Relaxed point defects in InGaNa2Te4 (I-42m)

Each is one defect in a periodic cell, named by the atoms that it adds and removes. Nearby atoms may have rearranged, and its site needn't be the most stable one. Unless it was free, the lattice is the bulk crystal's, which may come from another functional.

Na in place of one In atom (Ga6In5Na13Te24, charge -2), relaxed in r2SCAN+rVV10:
48
Lattice="8.2145 -8.2145 0 4.1072 -4.1072 10.5336 -4.1072 -12.3217 3.5112" pbc="T T T"
Te 5.58 -5.589 1.546
Te 2.624 -2.638 1.696
Te 1.478 -6.723 1.901
Te 6.639 -9.785 1.962
Ga 8.209 -8.21 3.334
Na 4.098 -16.678 3.514
Na -0.235 -12.313 3.517
Na 8.165 -12.249 3.483
Na 4.195 -8.29 3.495
Ga -0.026 -8.194 3.521
In 4.158 -12.352 3.55
Te 1.507 -9.68 5.087
Te 6.747 -14.941 5.203
Te 2.607 -13.811 5.415
Te 2.627 -5.585 5.395
Te 5.685 -18.965 5.471
Te 5.561 -10.847 5.483
Na 4.181 -16.512 7.012
Na -0.068 -12.267 7.017
Na 8.303 -12.239 7.007
In 0.046 -8.243 7.039
Na 4.208 -8.097 7.002
In 0.055 -16.463 7.051
Ga 4.058 -12.324 7.069
Ga 4.087 -4.095 7.119
Te 5.572 -21.994 8.515
Te 10.745 -10.765 8.542
Te 2.665 -19.088 8.579
Te 5.59 -13.82 8.622
Te 2.604 -10.855 8.738
Te 1.477 -14.94 8.932
Te 9.704 -14.928 8.922
Te 6.699 -9.671 8.888
Te 6.749 -17.878 8.951
In 4.139 -20.56 10.482
Na 8.115 -20.62 10.535
Na 4.014 -16.534 10.535
Na 8.433 -12.325 10.519
Ga 8.171 -8.187 10.522
Na 4.09 -7.967 10.53
Na 4.105 -4.108 10.515
Ga 8.206 -16.394 10.571
In 4.142 -12.355 10.554
Te 1.549 -17.975 11.998
Te 9.699 -17.921 12.131
Te 6.724 -14.97 12.252
Te 5.565 -19.033 12.419
Te 2.614 -13.806 12.42

Na in place of one In atom (Ga6In5Na13Te24, charge -1, atomic moments summing to 0.6 μB), relaxed in r2SCAN+rVV10:
48
Lattice="8.2145 -8.2145 0 4.1072 -4.1072 10.5336 -4.1072 -12.3217 3.5112" pbc="T T T"
Te 5.584 -5.595 1.504
Te 2.616 -2.641 1.689
Te 1.489 -6.731 1.916
Te 6.682 -9.809 1.982
Na 4.097 -16.593 3.51
Na -0.239 -12.317 3.504
Na 8.185 -12.304 3.503
Na 4.176 -8.317 3.503
Ga -0.026 -8.208 3.524
In 4.152 -12.358 3.563
Te 1.48 -9.712 5.098
Te 6.748 -14.959 5.217
Te 2.612 -13.826 5.42
Te 2.616 -5.597 5.361
Te 5.683 -18.974 5.498
Te 5.565 -10.844 5.481
Ga 4.082 -20.509 6.852
In 0.066 -16.478 7.015
Na 4.206 -16.477 7.028
Na -0.023 -12.294 7.033
Na 8.241 -12.289 7.004
Na 4.182 -8.127 7.008
Ga 4.087 -4.094 7.04
Ga 4.067 -12.327 7.071
In 0.049 -8.254 7.056
Te 10.742 -10.774 8.476
Te 5.569 -21.993 8.604
Te 2.657 -19.083 8.585
Te 5.59 -13.818 8.64
Te 2.621 -10.851 8.747
Te 1.469 -14.915 8.892
Te 9.719 -14.922 8.925
Te 6.692 -9.673 8.885
Te 6.746 -17.88 8.97
Na 8.161 -20.559 10.524
In 4.103 -20.517 10.503
Na 4.036 -16.482 10.52
Na 8.367 -12.333 10.517
Ga 8.159 -8.172 10.511
Na 4.097 -7.995 10.519
Na 4.124 -4.128 10.514
Ga 8.224 -16.393 10.575
In 4.14 -12.352 10.57
Te 1.544 -17.952 11.965
Te 9.703 -17.921 12.149
Te 6.76 -14.948 12.258
Te 5.554 -18.999 12.42
Te 2.595 -13.814 12.426

Ga in place of one Te atom (Ga7In6Na12Te23, charge +1), relaxed in r2SCAN+rVV10:
48
Lattice="8.2145 -8.2145 0 4.1072 -4.1072 10.5336 -4.1072 -12.3217 3.5112" pbc="T T T"
Te 6.846 -9.498 1.784
Te 1.476 -6.775 1.988
Na 4.084 -16.207 3.344
Na 0.201 -12.39 3.418
Na 0.063 -3.966 3.434
Ga 0.121 -16.354 3.518
In 4.276 -12.317 3.508
Ga -0.08 -8.318 3.507
Na 4.086 -8.34 3.524
Ga 7.928 -8.135 3.761
Te 1.7 -17.881 5.126
Te 1.374 -9.859 5.091
Te 6.527 -15.284 5.209
Te -1.361 -14.903 5.183
Te 2.672 -13.772 5.333
Te 2.55 -5.614 5.261
Ga 4.535 -18.904 5.489
Te 5.694 -10.864 5.456
Te 6.531 -6.805 5.507
Ga 4.006 -4.157 6.947
In 0.091 -16.457 7.03
Na 8.192 -12.451 7.036
Ga 4.141 -12.332 7.026
Na 3.966 -8.3 7.015
Na 3.917 -16.167 7.146
Na 0.223 -12.427 7.079
In -0.033 -8.388 7.051
In 8.281 -8.341 7.108
Te 5.602 -21.899 8.504
Te 10.741 -10.884 8.506
Te 5.554 -5.632 8.534
Te 5.62 -13.849 8.607
Te 2.71 -10.856 8.709
Te 9.685 -14.983 8.8
Te 1.474 -14.943 8.932
Te 6.702 -17.971 8.984
Te 6.837 -9.744 9.079
Na 4.118 -16.424 10.544
Ga 8.233 -16.414 10.51
Na 8.425 -12.351 10.516
Na 0.047 -12.317 10.491
Na 4.189 -8.09 10.477
In 4.218 -12.358 10.553
Te 9.84 -17.827 12.078
Te 6.837 -14.931 12.222
Te 2.604 -13.867 12.338
Te 5.657 -19.022 12.39
In 0.243 -16.174 13.81

Ga in place of one Te atom (Ga7In6Na12Te23, charge +3), relaxed in r2SCAN+rVV10:
48
Lattice="8.2145 -8.2145 0 4.1072 -4.1072 10.5336 -4.1072 -12.3217 3.5112" pbc="T T T"
Te 6.631 -9.673 1.789
Te 1.459 -6.733 1.918
Na 3.939 -16.27 3.35
Na 0.056 -12.433 3.386
In 4.216 -12.376 3.413
Ga -0.031 -8.289 3.415
Ga -0.006 -16.351 3.527
Na 3.987 -8.028 3.462
Na 0.14 -4.168 3.495
In 4.083 -4.112 3.501
Ga 7.421 -8.907 4.106
Te 1.528 -17.857 5.109
Te 1.333 -9.848 5.089
Te 6.546 -15.361 5.182
Te -1.514 -14.889 5.186
Te 2.668 -13.767 5.313
Te 5.831 -11.023 5.307
Te 6.575 -6.782 5.301
Te 2.538 -5.588 5.38
Ga -1.805 -10.102 5.542
Ga 4.103 -12.364 7.025
Ga 4.044 -4.066 6.992
Na 3.798 -16.315 7.09
Na 0.191 -12.526 7.067
Na 8.339 -12.248 7.103
Na 4.262 -8.256 7.117
In 0.195 -8.164 7.077
Te 5.595 -21.961 8.599
Te 5.613 -13.838 8.582
Te 6.724 -17.981 8.747
Te 2.714 -10.834 8.654
Te 1.448 -14.922 8.896
Te 9.728 -14.87 8.946
Te 6.75 -9.681 8.938
In 12.192 -12.411 10.409
Na 4.186 -16.358 10.527
Ga 8.166 -16.423 10.468
In 4.164 -12.381 10.52
Na 0.105 -12.257 10.476
Na 8.116 -12.229 10.543
Na 4.148 -8.258 10.541
In 4.186 -20.509 10.615
Te 9.727 -17.937 11.985
Te 1.461 -17.868 12.107
Te 6.746 -23.059 12.178
Te 6.768 -14.947 12.188
Te 5.593 -18.951 12.432
Te 2.584 -13.897 12.38

Ga in place of one Te atom (Ga7In6Na12Te23, charge -1), relaxed in r2SCAN+rVV10:
48
Lattice="8.2145 -8.2145 0 4.1072 -4.1072 10.5336 -4.1072 -12.3217 3.5112" pbc="T T T"
Te 6.726 -9.75 1.866
Te 1.489 -6.754 1.921
Na 0.009 -12.426 3.406
Ga 0.142 -16.454 3.508
Na 4.215 -16.102 3.513
In 4.18 -12.282 3.466
Na 4.162 -8.356 3.517
Ga -0.123 -8.151 3.501
Na 0.087 -3.938 3.49
In -3.81 -12.182 3.674
Te 1.732 -17.932 5.087
Te 6.82 -14.699 5.139
Te 1.159 -9.83 5.1
Te -1.299 -15.012 5.229
Te 2.677 -5.66 5.334
Te 2.62 -13.733 5.368
Te 5.527 -10.75 5.401
Te 6.56 -6.868 5.368
Ga 5.031 -18.418 5.482
Ga 4.07 -20.291 6.918
In 8.096 -16.378 6.995
Ga 4.084 -12.24 7.022
Na 8.342 -12.241 7
In 8.241 -8.35 6.998
In 0.219 -16.55 7.065
Na 4.083 -16.047 7.106
Na 0.138 -12.446 7.131
Na 4.059 -8.214 7.063
Ga 4.094 -4.217 7.084
Te 5.621 -21.969 8.495
Te 5.636 -13.712 8.571
Te 10.816 -10.975 8.643
Te 2.615 -10.822 8.721
Te 5.577 -5.698 8.671
Te 6.561 -17.864 8.817
Te 9.656 -14.994 8.883
Te 1.535 -14.996 9.005
Te 6.845 -9.784 9.007
Na 3.963 -16.696 10.51
Ga 8.089 -16.444 10.477
Na 8.495 -12.419 10.525
Na 8.026 -20.731 10.598
In 4.137 -12.363 10.554
Na 4.093 -8.085 10.573
Te 9.638 -17.916 12.043
Te 6.648 -14.99 12.187
Te 5.645 -19.09 12.354
Te 2.518 -13.752 12.406

Ga in place of one Te atom (Ga7In6Na12Te23, charge +2, atomic moments summing to 0.6 μB), relaxed in r2SCAN+rVV10:
48
Lattice="8.2145 -8.2145 0 4.1072 -4.1072 10.5336 -4.1072 -12.3217 3.5112" pbc="T T T"
Te 6.734 -9.603 1.644
Te 1.447 -6.751 1.948
Na 3.912 -16.323 3.33
Na 0.046 -12.461 3.363
In 4.208 -12.371 3.391
Ga -0.072 -8.332 3.395
Ga 0.016 -16.365 3.545
Na 3.984 -8.17 3.455
Na 0.08 -4.15 3.459
In 4.075 -4.14 3.547
In -3.778 -11.969 3.669
Ga 7.439 -8.855 3.976
Te 1.284 -9.903 5.05
Te 1.536 -17.862 5.147
Te 6.449 -15.481 5.163
Te -1.484 -14.909 5.21
Te 2.652 -13.762 5.295
Te 5.769 -10.981 5.284
Te 6.56 -6.81 5.314
Te 2.527 -5.595 5.42
Ga 6.276 -18.442 5.577
Ga 4.103 -12.349 6.989
Na 3.74 -16.275 7.108
Na 0.195 -12.53 7.096
Na 8.339 -12.198 7.1
In 0.154 -8.228 7.06
Na 4.236 -8.185 7.142
Ga 4.029 -4.09 7.098
Te 5.62 -13.843 8.527
Te 5.559 -21.975 8.568
Te 2.71 -10.816 8.62
Te 6.72 -18.005 8.772
Te 1.409 -14.938 8.936
Te 9.709 -14.889 8.896
Te 6.755 -9.694 8.974
Na 4.105 -16.431 10.54
Ga 8.181 -16.428 10.458
Na 0.033 -12.292 10.514
In 4.207 -12.343 10.468
Na 8.302 -12.238 10.524
Na 4.155 -8.087 10.528
In 4.165 -20.554 10.606
Te 9.754 -17.925 11.99
Te 6.76 -23.082 12.244
Te 1.465 -17.847 12.185
Te 6.754 -14.953 12.157
Te 2.612 -13.867 12.258
Te 5.59 -18.985 12.412

In in place of one Te atom (Ga6In7Na12Te23, charge +1), relaxed in r2SCAN+rVV10:
48
Lattice="8.2145 -8.2145 0 4.1072 -4.1072 10.5336 -4.1072 -12.3217 3.5112" pbc="T T T"
Te 6.915 -9.445 1.799
Te 1.425 -6.802 2.042
Na 3.865 -16.258 3.246
Na 0.058 -12.46 3.405
In -3.743 -12.105 3.395
Na 8.254 -12.076 3.411
Ga -0.105 -8.463 3.427
Ga 0.062 -16.376 3.535
In 4.244 -12.327 3.504
Na 4.204 -8.314 3.497
In 4.1 -4.158 3.518
Te 1.615 -17.859 5.126
Te 1.295 -9.95 5.098
Te 6.288 -15.752 5.198
Te -1.445 -14.916 5.179
Te 2.637 -13.777 5.314
Te 2.48 -5.598 5.336
Te 5.698 -10.89 5.429
Te 6.587 -6.746 5.391
In 5.428 -18.648 5.504
Ga 4.117 -12.338 6.997
Ga 3.983 -4.13 6.997
Na 0.22 -12.531 7.092
Na 8.245 -12.256 7.12
In 0.031 -8.432 7.123
Na 4.099 -8.273 7.054
In 8.233 -8.3 7.07
Ga 4.036 -20.295 7.153
Na 3.68 -16.208 7.19
Te 5.602 -13.875 8.544
Te 5.556 -5.644 8.489
Te 5.606 -21.911 8.557
Te 10.825 -10.83 8.646
Te 2.71 -10.826 8.669
Te 9.663 -14.947 8.833
Te 1.4 -14.938 8.917
Te 6.792 -9.738 9.035
Te 6.736 -17.971 9.053
Na 4.1 -16.432 10.532
Na 0.001 -12.34 10.462
In 4.244 -12.333 10.492
Na 4.149 -8.041 10.49
Ga 8.249 -16.399 10.569
Na 8.464 -12.298 10.559
Te 9.841 -17.849 12.116
Te 6.83 -14.904 12.242
Te 2.614 -13.904 12.185
Te 5.566 -18.99 12.391

In in place of one Te atom (Ga6In7Na12Te23, charge +3), relaxed in r2SCAN+rVV10:
48
Lattice="8.2145 -8.2145 0 4.1072 -4.1072 10.5336 -4.1072 -12.3217 3.5112" pbc="T T T"
Te 6.698 -9.654 1.694
Te 1.518 -6.679 1.957
Na 3.846 -16.192 3.343
Na 0.163 -12.604 3.374
In 4.213 -12.34 3.441
Ga -0.03 -8.206 3.368
Na 0.112 -4.1 3.441
Ga 0.034 -16.365 3.544
Na 4.031 -8.133 3.45
In 4.095 -4.142 3.54
In -3.989 -12.199 3.565
Ga 7.408 -8.921 4.057
In -2.006 -10.25 4.741
Te 1.119 -9.959 5.042
Te 1.559 -17.857 5.135
Te 6.416 -15.462 5.161
Te -1.47 -14.904 5.205
Te 2.645 -13.74 5.323
Te 5.801 -10.977 5.325
Te 6.587 -6.797 5.292
Te 2.548 -5.604 5.416
Ga 4.072 -12.333 7.026
Na 3.745 -16.343 7.126
Na 0.109 -12.567 7.115
Na 8.349 -12.228 7.097
In 0 -8.327 7.119
Na 4.256 -8.146 7.148
Ga 4.055 -4.073 7.055
Te 5.615 -13.823 8.536
Te 5.578 -21.973 8.587
Te 2.709 -10.759 8.63
Te 9.673 -14.913 8.829
Te 1.433 -14.925 8.919
Te 6.68 -17.951 8.97
Te 6.773 -9.684 8.974
In 4.294 -12.226 10.446
Ga 8.199 -16.373 10.514
Na 4.174 -16.299 10.54
Na 0.133 -12.179 10.513
Na 8.317 -12.234 10.516
Na 4.173 -8.085 10.519
In 4.169 -20.536 10.601
Te 9.795 -17.848 12.042
Te 6.794 -23.069 12.245
Te 1.507 -17.82 12.17
Te 6.783 -14.888 12.225
Te 2.604 -13.77 12.226
Te 5.607 -18.994 12.402

In in place of one Te atom (Ga6In7Na12Te23, charge -1), relaxed in r2SCAN+rVV10:
48
Lattice="8.2145 -8.2145 0 4.1072 -4.1072 10.5336 -4.1072 -12.3217 3.5112" pbc="T T T"
Te 6.749 -9.76 1.875
Te 1.486 -6.757 1.898
Na -0.028 -12.439 3.373
Ga 0.129 -16.435 3.493
Na 4.155 -16.031 3.479
In 4.171 -12.267 3.457
Na 4.142 -8.352 3.502
Ga -0.14 -8.123 3.48
Na 0.11 -3.931 3.484
In -3.745 -12.366 3.639
Te 1.735 -17.887 5.061
Te 6.824 -14.654 5.117
Te 1.094 -9.835 5.097
Te -1.306 -14.982 5.214
Te 6.584 -6.871 5.278
Te 2.663 -5.655 5.301
In 5.4 -18.446 5.361
Te 2.605 -13.711 5.356
Te 5.515 -10.73 5.391
Ga 4.158 -20.335 6.912
In 0.211 -16.534 7.04
In 8.094 -16.322 6.995
Ga 4.078 -12.228 7.008
Na 8.363 -12.221 7.008
In 8.215 -8.346 6.969
Na 4.01 -8.239 7.023
Na 4.047 -16.076 7.088
Ga 4.091 -4.237 7.066
Na 0.137 -12.469 7.154
Te 5.627 -13.71 8.542
Te 5.653 -22.022 8.561
Te 5.573 -5.812 8.554
Te 10.873 -11.006 8.698
Te 2.611 -10.817 8.71
Te 6.563 -17.849 8.796
Te 9.659 -14.97 8.896
Te 1.538 -15.004 9.002
Te 6.85 -9.785 8.993
Na 3.95 -16.73 10.478
Ga 8.081 -16.434 10.473
In 4.123 -12.384 10.537
Na 8.492 -12.391 10.537
Na 4.089 -8.157 10.547
Na 8.024 -20.765 10.608
Te 9.632 -17.905 12.036
Te 6.641 -14.971 12.181
Te 5.622 -19.078 12.316
Te 2.494 -13.741 12.408

In in place of one Te atom (Ga6In7Na12Te23, charge +2, atomic moments summing to 0.6 μB), relaxed in r2SCAN+rVV10:
48
Lattice="8.2145 -8.2145 0 4.1072 -4.1072 10.5336 -4.1072 -12.3217 3.5112" pbc="T T T"
Te 6.709 -9.628 1.638
Te 1.467 -6.744 1.945
Na 3.934 -16.27 3.334
Na 0.118 -12.482 3.377
In 4.227 -12.335 3.4
Ga -0.08 -8.306 3.401
Na 0.065 -4.134 3.431
Ga 0.039 -16.354 3.528
Na 3.986 -8.224 3.451
In 4.091 -4.134 3.529
In -3.839 -12.044 3.589
Ga 7.487 -8.805 3.926
Te 1.568 -17.841 5.129
Te 1.261 -9.89 5.058
Te 6.47 -15.389 5.154
Te -1.461 -14.891 5.191
Te 2.666 -13.745 5.287
Te 5.745 -10.911 5.299
Te 6.587 -6.784 5.277
Te 2.523 -5.587 5.385
In 6.114 -18.56 5.574
Ga 4.112 -12.316 6.984
Na 3.757 -16.205 7.114
Na 0.26 -12.528 7.112
Na 8.302 -12.209 7.089
In 0.119 -8.205 7.062
Na 4.209 -8.17 7.102
Ga 4.019 -4.091 7.062
Te 5.576 -21.955 8.545
Te 5.622 -13.816 8.525
Te 2.717 -10.795 8.63
Te 6.728 -17.968 8.817
Te 1.417 -14.93 8.928
Te 9.706 -14.864 8.885
Te 6.763 -9.68 8.966
Ga 8.197 -16.395 10.471
Na 0.041 -12.272 10.519
In 4.209 -12.331 10.474
Na 8.303 -12.203 10.517
Na 4.173 -8.087 10.503
In 4.165 -20.545 10.584
Na 4.097 -16.426 10.552
Te 9.77 -17.892 12.002
Te 1.46 -17.867 12.129
Te 6.748 -23.084 12.205
Te 6.752 -14.942 12.169
Te 2.598 -13.849 12.263
Te 5.609 -18.98 12.391

In in place of one Na atom (Ga6In7Na11Te24, charge +2), loosely relaxed in r2SCAN+rVV10:
48
Lattice="8.2145 -8.2145 0 4.1072 -4.1072 10.5336 -4.1072 -12.3217 3.5112" pbc="T T T"
Te 5.586 -5.59 1.55
Te 2.628 -2.65 1.652
Te 6.67 -9.72 1.876
Te 1.441 -6.659 1.921
In 4.075 -16.821 3.46
Na 0.032 -12.364 3.543
In 4.117 -12.369 3.529
Na 8.139 -12.263 3.46
Ga -0.021 -8.175 3.516
Ga 8.152 -8.221 3.5
Na 4.076 -8.267 3.553
Te 9.718 -9.72 5.014
Te 6.577 -15.027 5.116
Te 1.434 -9.674 5.112
Te 5.568 -19.088 5.362
Te 2.566 -13.769 5.42
Te 5.556 -10.807 5.396
Te 2.624 -5.587 5.407
In 8.162 -16.456 7.028
In 0.026 -16.427 7.041
Na 4.068 -16.388 6.984
Na 0.001 -12.293 7.018
Ga 4.038 -12.259 7.016
Na 8.165 -12.332 7.022
Na 4.119 -8.213 7.036
Te 5.534 -13.779 8.608
Te 2.681 -19.06 8.729
Te 10.893 -10.911 8.737
Te 2.61 -10.794 8.708
Te 6.691 -17.905 8.932
Te 1.494 -14.919 8.922
Te 9.596 -14.862 8.874
Te 6.76 -9.725 8.866
In 4.237 -20.613 10.529
Ga 0.041 -16.424 10.531
Na 4.131 -16.407 10.466
Ga 8.143 -16.35 10.532
Na 8.148 -12.361 10.54
Na 0.062 -12.251 10.484
In 4.12 -12.286 10.538
Na 4.061 -8.223 10.524
Ga 8.163 -8.208 10.509
In 4.17 -4.295 10.536
Te 1.553 -17.977 12.078
Te 9.684 -17.845 12.068
Te 6.662 -14.949 12.251
Te 2.577 -13.772 12.443
Te 5.752 -19.155 12.5

In in place of one Na atom (Ga6In7Na11Te24, charge +1, atomic moments summing to 0.6 μB), relaxed in r2SCAN+rVV10:
48
Lattice="8.2145 -8.2145 0 4.1072 -4.1072 10.5336 -4.1072 -12.3217 3.5112" pbc="T T T"
Te 5.567 -5.613 1.566
Te 2.616 -2.653 1.668
Te 6.7 -9.713 1.854
Te 1.448 -6.699 1.916
In 4.1 -16.587 3.494
Na 0.026 -12.361 3.529
In 4.122 -12.365 3.516
Na 8.159 -12.282 3.483
Na 4.068 -8.263 3.534
Ga -0.038 -8.202 3.511
Ga 8.163 -8.226 3.503
In 4.117 -4.137 3.527
Te 1.453 -9.697 5.094
Te 9.696 -9.724 5.055
Te 6.674 -14.983 5.17
Te 6.736 -6.757 5.191
Te 5.581 -19.071 5.407
Te 2.577 -13.79 5.397
Te 5.557 -10.819 5.394
Te 2.603 -5.594 5.41
Na 4.077 -16.412 6.967
Na -0.009 -12.315 7.035
Ga 4.045 -12.282 7.012
Na 8.185 -12.305 7.028
In 0.005 -8.254 7.033
In 8.267 -8.278 7.011
Na 4.098 -8.21 7.02
Te 5.559 -13.8 8.579
Te 5.615 -5.622 8.577
Te 2.61 -10.83 8.712
Te 6.702 -17.913 8.916
Te 1.482 -14.938 8.904
Te 9.653 -14.898 8.892
Te 6.732 -9.724 8.887
Na 8.24 -20.49 10.548
Ga 0.001 -16.413 10.53
Na 4.116 -16.429 10.49
Ga 8.166 -16.378 10.523
In 4.141 -12.333 10.532
Na 8.182 -12.349 10.527
Na 4.1 -8.219 10.521
Ga 8.165 -8.212 10.523
In 4.166 -4.196 10.536
Te 9.693 -17.872 12.079
Te 6.772 -23.18 12.226
Te 6.697 -14.956 12.222
Te 5.62 -19.088 12.441
Te 2.6 -13.811 12.41
